Relaxed structures from a DFT study of Mg on Co's site at the basal ⟨a⟩ edge dislocation in Co (P63/mmc)

They can include metastable forms and reference structures, such as a clean host or a free molecule. Learned potentials proposed many of the starting structures, and made any amorphous part.

The defect in the dipole's cell (Co743Mg, net moment 1232.4 μB), relaxed in RPBE with the first 502 atoms held:
744
Lattice="39.1538 0 0 0.0682 24.4975 2.1788 0 0 8.7151" pbc="T T T"
Co 9.427 5.296 0.511
Co 12.111 5.293 0.528
Co 6.728 5.303 0.561
Co 14.832 5.261 0.603
Co 19.924 0.987 0.742
Co 17.309 1.12 0.718
Co 14.694 1.227 0.691
Co 6.795 1.272 0.68
Co 9.428 1.291 0.673
Co 12.07 1.279 0.676
Co 25.227 4.828 0.71
Co 22.678 4.904 0.705
Co 20.113 5.01 0.694
Co 17.511 5.135 0.667
Co 25.126 0.775 0.777
Co 22.529 0.862 0.76
Co 5.88 9.446 0.857
Co 10.704 9.447 0.927
Co 8.297 9.457 0.914
Co 13.114 9.45 0.887
Co 8.098 3.301 1.234
Co 10.758 3.294 1.22
Co 16.056 3.208 1.316
Co 13.414 3.287 1.257
Co 24.245 15.09 1.342
Co 23.881 2.838 1.432
Co 21.295 2.939 1.408
Co 18.688 3.068 1.37
Co 24.046 6.899 1.417
Co 21.556 6.989 1.432
Co 24.162 10.996 1.392
Co 21.711 11.099 1.433
Co 21.816 15.221 1.413
Co 19.091 7.109 1.463
Co 16.668 7.256 1.538
Co 19.27 11.233 1.478
Co 16.831 11.371 1.524
Co 19.377 15.364 1.459
Co 2.073 15.455 1.482
Co 4.541 15.55 1.504
Co 16.923 15.485 1.489
Co 7.018 15.61 1.521
Co 9.498 15.634 1.53
Co 11.977 15.621 1.527
Co 14.454 15.571 1.511
Co 7.053 11.51 1.598
Co 9.497 11.519 1.625
Co 11.937 11.513 1.614
Co 14.385 11.471 1.573
Co 7.105 7.394 1.748
Co 14.284 7.38 1.679
Co 9.499 7.357 1.81
Co 11.901 7.366 1.789
Co 29.078 17.145 2.542
Co 26.68 17.123 2.584
Co 31.478 17.118 2.581
Co 8.084 5.301 2.708
Co 10.768 5.293 2.689
Co 13.466 5.29 2.739
Co 26.629 12.991 2.748
Co 24.3 17.139 2.715
Co 33.857 17.119 2.71
Co 16.184 5.202 2.819
Co 24.104 8.946 2.848
Co 24.179 13.047 2.793
Co 21.736 13.16 2.842
Co 21.909 17.282 2.842
Co 36.248 17.255 2.838
Co 23.828 0.813 2.948
Co 21.228 0.921 2.93
Co 18.617 1.054 2.909
Co 5.487 1.244 2.867
Co 16.001 1.18 2.883
Co 8.109 1.286 2.854
Co 10.75 1.288 2.852
Co 13.384 1.26 2.861
Co 23.953 4.862 2.887
Co 21.398 4.954 2.88
Co 18.818 5.07 2.862
Co 21.639 9.041 2.872
Co 19.189 9.169 2.905
Co 19.297 13.301 2.887
Co 16.854 13.429 2.932
Co 19.474 17.422 2.902
Co 38.682 17.392 2.898
Co 2 17.507 2.923
Co 17 17.535 2.927
Co 4.494 17.596 2.936
Co 14.507 17.618 2.94
Co 6.996 17.656 2.944
Co 9.501 17.681 2.947
Co 12.005 17.668 2.946
Co 1.774 21.559 2.94
Co 17.234 21.588 2.938
Co 4.356 21.657 2.92
Co 6.929 21.723 2.91
Co 12.077 21.736 2.91
Co 14.652 21.68 2.919
Co 9.502 21.751 2.907
Co 26.424 0.747 2.964
Co 16.754 9.315 2.956
Co 14.325 9.43 3.032
Co 4.591 13.5 2.958
Co 14.402 13.522 2.971
Co 7.047 13.562 2.987
Co 9.499 13.581 2.998
Co 11.949 13.57 2.994
Co 22.46 21.324 3.022
Co 35.703 21.3 3.024
Co 38.328 21.434 2.974
Co 19.834 21.465 2.972
Co 9.501 9.449 3.107
Co 7.091 9.462 3.068
Co 11.908 9.45 3.091
Co 25.101 21.222 3.082
Co 27.752 21.205 3.129
Co 30.413 21.201 3.13
Co 33.064 21.208 3.083
Co 6.774 3.299 3.437
Co 9.428 3.297 3.399
Co 12.088 3.293 3.412
Co 27.871 15.05 3.433
Co 17.375 3.14 3.523
Co 14.736 3.26 3.465
Co 25.459 15.054 3.483
Co 25.169 2.801 3.617
Co 22.59 2.884 3.6
Co 19.995 3.001 3.57
Co 22.799 6.94 3.602
Co 20.319 7.046 3.622
Co 22.936 11.042 3.591
Co 25.389 10.961 3.555
Co 20.49 11.164 3.634
Co 23.031 15.149 3.56
Co 20.598 15.294 3.617
Co 3.142 19.59 3.646
Co 15.861 19.616 3.647
Co 5.689 19.667 3.643
Co 8.231 19.712 3.642
Co 10.772 19.718 3.642
Co 13.314 19.685 3.644
Co 21.213 23.411 3.63
Co 18.601 23.545 3.607
Co 3.012 23.633 3.595
Co 5.606 23.722 3.579
Co 13.402 23.739 3.573
Co 15.998 23.662 3.589
Co 8.2 23.768 3.565
Co 10.802 23.773 3.561
Co 17.873 7.18 3.671
Co 18.051 11.304 3.68
Co 15.61 11.429 3.727
Co 18.152 15.428 3.654
Co 3.305 15.506 3.672
Co 15.69 15.533 3.68
Co 5.779 15.585 3.692
Co 8.258 15.627 3.706
Co 10.738 15.632 3.709
Co 13.216 15.601 3.699
Co 34.491 19.244 3.732
Co 23.664 19.266 3.73
Co 21.01 19.397 3.677
Co 37.147 19.369 3.677
Co 0.583 19.487 3.654
Co 18.421 19.517 3.656
Co 26.449 23.228 3.676
Co 29.087 23.209 3.681
Co 23.829 23.294 3.657
Co 15.473 7.331 3.782
Co 5.828 11.487 3.755
Co 8.277 11.519 3.794
Co 10.717 11.517 3.803
Co 13.16 11.499 3.775
Co 26.388 19.205 3.81
Co 29.078 19.205 3.846
Co 31.767 19.197 3.812
Co 13.095 7.382 3.925
Co 8.299 7.373 3.97
Co 10.701 7.354 3.988
Co 27.876 17.14 4.731
Co 30.28 17.137 4.73
Co 25.489 17.111 4.819
Co 32.668 17.101 4.815
Co 6.728 5.302 4.919
Co 9.427 5.296 4.868
Co 12.111 5.294 4.886
Co 25.404 13.011 4.948
Co 14.694 1.227 5.049
Co 6.795 1.272 5.037
Co 9.428 1.291 5.031
Co 12.07 1.279 5.034
Co 17.511 5.135 5.024
Co 14.831 5.261 4.96
Co 25.342 8.911 5.017
Co 22.87 8.989 5.038
Co 22.956 13.097 4.997
Co 20.517 13.23 5.044
Co 23.109 17.205 4.966
Co 35.048 17.182 4.961
Co 25.126 0.775 5.135
Co 22.529 0.862 5.118
Co 19.924 0.987 5.099
Co 17.309 1.12 5.075
Co 25.227 4.828 5.067
Co 22.678 4.904 5.063
Co 20.113 5.01 5.052
Co 20.412 9.102 5.065
Co 17.97 9.241 5.106
Co 18.077 13.368 5.088
Co 15.628 13.481 5.131
Co 37.459 17.326 5.054
Co 20.697 17.355 5.057
Co 0.76 17.452 5.092
Co 18.241 17.482 5.096
Co 3.245 17.555 5.109
Co 5.744 17.63 5.119
Co 13.257 17.647 5.123
Co 15.755 17.58 5.113
Co 8.248 17.673 5.125
Co 10.753 17.679 5.126
Co 0.477 21.499 5.134
Co 18.531 21.53 5.132
Co 3.067 21.612 5.108
Co 15.941 21.639 5.106
Co 5.642 21.695 5.093
Co 8.215 21.742 5.087
Co 10.789 21.749 5.087
Co 13.364 21.713 5.092
Co 5.88 9.446 5.214
Co 15.539 9.382 5.171
Co 13.114 9.45 5.245
Co 5.819 13.536 5.153
Co 8.274 13.576 5.174
Co 10.724 13.579 5.176
Co 13.175 13.552 5.164
Co 34.384 21.243 5.232
Co 23.78 21.263 5.231
Co 21.144 21.395 5.174
Co 37.018 21.367 5.176
Co 10.704 9.447 5.285
Co 8.297 9.457 5.272
Co 26.425 21.207 5.288
Co 29.083 21.204 5.315
Co 31.741 21.198 5.289
Co 8.099 3.301 5.591
Co 10.759 3.294 5.577
Co 13.414 3.287 5.615
Co 26.667 15.046 5.632
Co 29.075 15.052 5.604
Co 18.688 3.068 5.727
Co 16.056 3.208 5.674
Co 24.162 10.996 5.749
Co 24.245 15.089 5.7
Co 6.902 23.75 5.75
Co 9.5 23.775 5.739
Co 12.103 23.761 5.744
Co 23.881 2.838 5.789
Co 21.295 2.939 5.766
Co 24.046 6.899 5.774
Co 21.556 6.989 5.789
Co 19.091 7.109 5.82
Co 21.711 11.099 5.791
Co 19.27 11.233 5.835
Co 21.816 15.221 5.771
Co 19.377 15.364 5.816
Co 2.073 15.455 5.839
Co 16.923 15.485 5.847
Co 38.447 19.429 5.842
Co 1.865 19.542 5.828
Co 19.71 19.459 5.843
Co 4.416 19.633 5.823
Co 17.138 19.57 5.829
Co 6.96 19.694 5.821
Co 9.501 19.72 5.82
Co 12.043 19.706 5.822
Co 14.587 19.655 5.824
Co 22.522 23.348 5.822
Co 25.137 23.254 5.847
Co 19.906 23.478 5.797
Co 17.298 23.608 5.777
Co 4.309 23.683 5.766
Co 14.7 23.706 5.76
Co 16.668 7.256 5.895
Co 16.831 11.371 5.882
Co 14.385 11.471 5.93
Co 4.541 15.55 5.861
Co 7.018 15.61 5.879
Co 9.498 15.634 5.888
Co 11.977 15.621 5.884
Co 14.454 15.571 5.869
Co 22.325 19.331 5.877
Co 35.831 19.305 5.878
Co 27.766 23.214 5.859
Co 14.284 7.38 6.036
Co 7.053 11.51 5.956
Co 9.497 11.519 5.982
Co 11.937 11.513 5.972
Co 25.026 19.218 5.951
Co 27.737 19.205 6.015
Co 30.42 19.202 6.016
Co 33.129 19.204 5.953
Co 7.105 7.393 6.106
Co 11.901 7.366 6.147
Co 9.498 7.357 6.167
Co 26.68 17.123 6.941
Co 29.078 17.146 6.9
Co 31.477 17.117 6.939
Co 10.768 5.293 7.047
Co 8.084 5.301 7.065
Co 13.467 5.29 7.097
Co 26.629 12.991 7.106
Co 24.3 17.137 7.073
Co 33.857 17.12 7.067
Co 5.487 1.244 7.225
Co 16.001 1.18 7.24
Co 8.109 1.286 7.211
Co 10.75 1.288 7.21
Co 13.385 1.26 7.218
Co 23.953 4.862 7.244
Co 21.398 4.954 7.237
Co 18.818 5.07 7.22
Co 16.184 5.202 7.176
Co 24.104 8.946 7.205
Co 21.639 9.041 7.229
Co 24.179 13.047 7.151
Co 21.736 13.16 7.199
Co 19.297 13.3 7.245
Co 21.909 17.282 7.2
Co 36.248 17.255 7.195
Co 26.424 0.747 7.322
Co 23.828 0.813 7.305
Co 21.228 0.921 7.288
Co 18.617 1.054 7.266
Co 19.189 9.169 7.262
Co 16.754 9.314 7.314
Co 16.854 13.429 7.289
Co 4.591 13.5 7.315
Co 14.402 13.522 7.328
Co 7.047 13.562 7.345
Co 19.474 17.422 7.259
Co 38.682 17.392 7.256
Co 2 17.507 7.28
Co 17.001 17.535 7.285
Co 4.494 17.596 7.293
Co 14.507 17.618 7.297
Co 6.996 17.656 7.302
Co 9.501 17.681 7.305
Co 12.005 17.668 7.304
Co 38.328 21.434 7.332
Co 19.834 21.465 7.33
Co 1.774 21.558 7.298
Co 17.234 21.588 7.296
Co 4.356 21.658 7.278
Co 6.929 21.723 7.268
Co 12.077 21.736 7.267
Co 14.652 21.68 7.276
Co 9.502 21.751 7.265
Co 14.325 9.43 7.389
Co 7.091 9.461 7.426
Co 11.908 9.45 7.449
Co 9.499 13.581 7.356
Co 11.949 13.57 7.351
Co 25.101 21.222 7.439
Co 33.064 21.208 7.441
Co 22.461 21.324 7.38
Co 35.703 21.3 7.382
Co 9.501 9.449 7.464
Co 27.753 21.205 7.486
Co 30.413 21.201 7.487
Co 6.773 3.299 7.794
Co 9.428 3.296 7.756
Co 12.088 3.293 7.769
Co 14.736 3.26 7.823
Co 25.459 15.055 7.841
Co 27.871 15.051 7.79
Co 19.995 3.001 7.927
Co 17.375 3.14 7.881
Co 22.936 11.042 7.948
Co 25.389 10.961 7.912
Co 23.031 15.149 7.917
Co 5.605 23.722 7.937
Co 13.402 23.739 7.93
Co 15.998 23.662 7.947
Co 8.2 23.768 7.922
Co 10.802 23.773 7.919
Co 25.169 2.801 7.975
Co 22.59 2.884 7.958
Co 22.799 6.94 7.959
Co 20.319 7.046 7.98
Co 17.873 7.18 8.028
Co 20.49 11.164 7.992
Co 18.051 11.304 8.037
Co 20.598 15.294 7.975
Co 18.152 15.428 8.011
Co 3.305 15.506 8.03
Co 15.69 15.532 8.037
Co 5.779 15.585 8.049
Co 21.01 19.397 8.035
Co 37.147 19.368 8.035
Co 0.583 19.487 8.012
Co 18.421 19.517 8.013
Co 3.142 19.59 8.003
Co 15.861 19.616 8.005
Co 5.689 19.667 8
Co 8.231 19.712 7.999
Co 10.772 19.718 8
Co 13.314 19.685 8.001
Co 26.449 23.228 8.033
Co 29.087 23.209 8.039
Co 23.829 23.294 8.014
Co 21.214 23.411 7.987
Co 18.601 23.545 7.965
Co 3.012 23.633 7.953
Co 15.473 7.33 8.139
Co 15.61 11.429 8.085
Co 5.828 11.487 8.112
Co 13.16 11.5 8.132
Co 8.258 15.627 8.063
Co 10.738 15.632 8.067
Co 13.216 15.601 8.056
Co 34.491 19.245 8.09
Co 23.664 19.265 8.088
Co 8.276 11.519 8.152
Co 10.717 11.517 8.16
Co 26.389 19.205 8.168
Co 29.079 19.205 8.204
Co 31.768 19.196 8.169
Co 8.298 7.372 8.327
Co 10.701 7.354 8.346
Co 13.095 7.382 8.282
Co 27.876 17.14 9.089
Co 30.281 17.137 9.088
Co 25.489 17.112 9.176
Co 32.668 17.101 9.172
Co 25.404 13.012 9.306
Co 23.109 17.205 9.323
Co 35.048 17.182 9.318
Co 25.342 8.911 9.374
Co 22.87 8.989 9.395
Co 20.412 9.102 9.423
Co 22.956 13.097 9.354
Co 20.517 13.23 9.401
Co 18.077 13.368 9.446
Co 37.459 17.326 9.411
Co 20.697 17.355 9.415
Co 0.76 17.452 9.449
Co 5.642 21.695 9.45
Co 8.215 21.742 9.444
Co 10.789 21.749 9.444
Co 13.364 21.713 9.449
Co 17.97 9.241 9.464
Co 15.539 9.382 9.529
Co 5.819 13.536 9.511
Co 15.628 13.481 9.489
Co 8.274 13.576 9.531
Co 10.724 13.579 9.534
Co 13.175 13.551 9.521
Co 18.241 17.482 9.453
Co 3.245 17.555 9.466
Co 5.744 17.63 9.477
Co 13.257 17.647 9.48
Co 15.755 17.58 9.471
Co 8.248 17.673 9.482
Co 10.753 17.679 9.484
Co 21.144 21.395 9.532
Co 37.018 21.367 9.533
Co 0.477 21.499 9.492
Co 18.531 21.53 9.49
Co 3.066 21.612 9.465
Co 15.941 21.639 9.463
Co 26.425 21.207 9.645
Co 31.741 21.198 9.647
Co 34.384 21.243 9.589
Co 23.78 21.263 9.588
Co 29.083 21.204 9.672
Co 26.667 15.047 9.99
Co 29.075 15.052 9.961
Co 17.298 23.608 10.134
Co 4.309 23.683 10.124
Co 6.902 23.75 10.108
Co 14.7 23.706 10.117
Co 9.5 23.776 10.097
Co 12.103 23.761 10.102
Co 22.325 19.33 10.234
Co 35.831 19.305 10.236
Co 38.447 19.429 10.2
Co 1.865 19.542 10.185
Co 19.71 19.459 10.2
Co 4.416 19.632 10.18
Co 17.138 19.57 10.187
Co 6.96 19.694 10.178
Co 9.501 19.72 10.178
Co 12.043 19.706 10.179
Co 14.587 19.655 10.181
Co 27.766 23.214 10.216
Co 22.522 23.348 10.18
Co 25.137 23.254 10.204
Co 19.906 23.478 10.154
Co 25.026 19.219 10.308
Co 33.129 19.204 10.31
Co 27.738 19.205 10.373
Co 30.42 19.201 10.373
Co 4.014 5.225 0.643
Co 38.117 0.946 0.75
Co 1.57 1.084 0.726
Co 4.182 1.201 0.7
Co 27.767 4.785 0.711
Co 30.31 4.779 0.712
Co 32.862 4.83 0.711
Co 37.943 4.993 0.706
Co 1.379 5.098 0.687
Co 27.723 0.73 0.791
Co 30.326 0.725 0.793
Co 32.921 0.751 0.783
Co 35.516 0.834 0.769
Co 35.401 4.819 0.754
Co 2.818 3.166 1.347
Co 5.453 3.277 1.288
Co 29.029 2.747 1.448
Co 26.455 2.773 1.443
Co 31.604 2.765 1.446
Co 34.171 2.813 1.446
Co 36.764 2.904 1.43
Co 0.198 3.031 1.393
Co 26.543 6.841 1.409
Co 29.042 6.818 1.406
Co 31.538 6.833 1.412
Co 39.049 7.076 1.45
Co 26.615 10.937 1.364
Co 29.064 10.919 1.355
Co 31.516 10.928 1.361
Co 33.965 10.991 1.396
Co 36.431 11.083 1.433
Co 36.336 15.198 1.409
Co 34.033 6.883 1.484
Co 36.576 6.966 1.492
Co 2.334 7.208 1.494
Co 38.873 11.199 1.464
Co 2.161 11.333 1.507
Co 38.775 15.335 1.453
Co 4.73 7.352 1.606
Co 4.603 11.449 1.552
Co 29.069 12.981 2.728
Co 31.511 12.985 2.745
Co 2.689 5.163 2.847
Co 5.367 5.279 2.782
Co 26.579 8.887 2.829
Co 29.057 8.865 2.821
Co 31.539 8.883 2.825
Co 33.963 13.036 2.795
Co 36.408 13.14 2.841
Co 36.814 0.89 2.941
Co 0.267 1.018 2.916
Co 2.877 1.146 2.892
Co 26.496 4.802 2.889
Co 29.037 4.778 2.89
Co 31.58 4.792 2.889
Co 34.122 4.84 2.914
Co 36.675 4.925 2.912
Co 0.085 5.038 2.874
Co 34.016 8.941 2.864
Co 36.49 9.027 2.885
Co 38.946 9.137 2.89
Co 2.236 9.27 2.932
Co 38.849 13.269 2.879
Co 2.14 13.397 2.918
Co 29.023 0.722 2.973
Co 31.624 0.736 2.966
Co 34.22 0.791 2.957
Co 4.667 9.403 2.996
Co 30.277 15.048 3.431
Co 1.506 3.097 3.55
Co 4.135 3.23 3.497
Co 27.84 10.924 3.536
Co 30.288 10.921 3.535
Co 32.689 15.045 3.48
Co 30.315 2.75 3.626
Co 27.742 2.755 3.625
Co 32.886 2.782 3.624
Co 35.465 2.86 3.618
Co 38.057 2.963 3.59
Co 27.792 6.824 3.585
Co 30.294 6.821 3.585
Co 25.293 6.865 3.591
Co 32.793 6.856 3.596
Co 35.308 6.923 3.615
Co 37.811 7.021 3.619
Co 1.117 7.14 3.643
Co 32.74 10.957 3.554
Co 35.2 11.028 3.59
Co 37.654 11.141 3.627
Co 35.12 15.13 3.554
Co 37.554 15.267 3.612
Co 0.845 15.396 3.647
Co 36.956 23.381 3.637
Co 0.413 23.508 3.614
Co 3.537 7.281 3.719
Co 0.941 11.267 3.664
Co 3.381 11.396 3.708
Co 31.724 23.215 3.678
Co 34.342 23.273 3.662
Co 5.919 7.396 3.86
Co 27.849 12.983 4.912
Co 30.288 12.981 4.91
Co 32.733 13.007 4.946
Co 1.386 5.098 5.042
Co 4.015 5.225 4.999
Co 27.816 8.872 5.003
Co 30.292 8.872 5.001
Co 32.766 8.91 5.013
Co 35.186 13.088 4.995
Co 37.63 13.206 5.039
Co 27.722 0.73 5.149
Co 30.323 0.724 5.149
Co 32.918 0.755 5.14
Co 35.516 0.829 5.127
Co 38.12 0.95 5.106
Co 1.573 1.083 5.082
Co 4.183 1.201 5.057
Co 27.765 4.785 5.068
Co 30.303 4.778 5.068
Co 32.836 4.811 5.069
Co 35.395 4.898 5.098
Co 37.968 4.978 5.061
Co 35.255 8.963 5.054
Co 37.729 9.082 5.057
Co 1.02 9.204 5.089
Co 3.453 9.341 5.139
Co 0.917 13.334 5.077
Co 3.365 13.453 5.117
Co 5.454 3.277 5.646
Co 31.481 15.041 5.63
Co 2.819 3.165 5.704
Co 34.01 6.887 5.734
Co 36.6 6.97 5.744
Co 26.614 10.938 5.722
Co 29.063 10.921 5.713
Co 31.512 10.937 5.721
Co 33.969 10.992 5.743
Co 33.903 15.076 5.695
Co 29.028 2.746 5.805
Co 26.455 2.772 5.801
Co 31.6 2.758 5.805
Co 34.174 2.81 5.791
Co 36.76 2.904 5.775
Co 0.203 3.027 5.751
Co 26.541 6.84 5.766
Co 29.039 6.818 5.763
Co 31.528 6.833 5.763
Co 39.057 7.077 5.803
Co 36.428 11.085 5.781
Co 38.876 11.205 5.824
Co 36.335 15.197 5.765
Co 38.775 15.333 5.81
Co 35.649 23.32 5.828
Co 38.262 23.444 5.803
Co 1.714 23.573 5.783
Co 2.336 7.208 5.852
Co 2.162 11.334 5.864
Co 4.604 11.449 5.91
Co 30.407 23.208 5.86
Co 33.035 23.237 5.85
Co 4.731 7.352 5.963
Co 5.367 5.28 7.14
Co 29.069 12.983 7.085
Co 31.509 12.988 7.103
Co 33.96 13.04 7.148
Co 2.878 1.145 7.249
Co 26.495 4.801 7.247
Co 29.033 4.776 7.249
Co 31.564 4.786 7.248
Co 34.087 4.773 7.239
Co 36.712 4.869 7.237
Co 0.102 5.034 7.234
Co 2.691 5.161 7.206
Co 26.577 8.887 7.187
Co 29.053 8.866 7.18
Co 31.526 8.887 7.185
Co 33.992 9.004 7.189
Co 36.509 9.089 7.215
Co 36.41 13.142 7.196
Co 38.85 13.271 7.237
Co 29.023 0.721 7.33
Co 31.621 0.732 7.324
Co 34.216 0.789 7.311
Co 36.819 0.888 7.294
Co 0.269 1.014 7.273
Co 38.957 9.142 7.252
Co 2.239 9.271 7.291
Co 2.14 13.398 7.276
Co 4.668 9.404 7.354
Co 30.276 15.049 7.789
Co 32.689 15.045 7.838
Co 1.509 3.094 7.909
Co 4.135 3.229 7.855
Co 27.787 6.824 7.943
Co 30.285 6.821 7.943
Co 25.292 6.865 7.948
Co 32.735 6.853 7.938
Co 27.838 10.925 7.894
Co 30.285 10.924 7.893
Co 32.735 10.96 7.914
Co 35.197 11.049 7.947
Co 35.119 15.13 7.913
Co 30.312 2.746 7.985
Co 27.741 2.754 7.983
Co 32.881 2.778 7.986
Co 35.468 2.846 7.969
Co 38.062 2.961 7.951
Mg 35.303 6.919 7.964
Co 37.863 7.019 7.965
Co 1.125 7.14 8.002
Co 37.656 11.143 7.986
Co 0.943 11.268 8.022
Co 37.554 15.266 7.97
Co 0.846 15.397 8.005
Co 31.724 23.216 8.036
Co 34.342 23.272 8.019
Co 36.957 23.38 7.993
Co 0.413 23.509 7.971
Co 3.543 7.281 8.077
Co 3.382 11.397 8.066
Co 5.919 7.397 8.218
Co 27.85 12.983 9.27
Co 30.29 12.98 9.269
Co 32.736 13.01 9.304
Co 27.819 8.872 9.361
Co 30.3 8.87 9.36
Co 32.792 8.885 9.368
Co 35.255 9.045 9.428
Co 37.71 9.059 9.412
Co 1.014 9.203 9.447
Co 35.187 13.085 9.356
Co 37.629 13.21 9.397
Co 0.916 13.334 9.435
Co 3.451 9.34 9.497
Co 3.364 13.453 9.475
Co 31.481 15.042 9.988
Co 33.903 15.075 10.054
Co 1.714 23.573 10.141
Co 30.407 23.207 10.218
Co 33.034 23.237 10.208
Co 35.649 23.321 10.185
Co 38.263 23.443 10.161
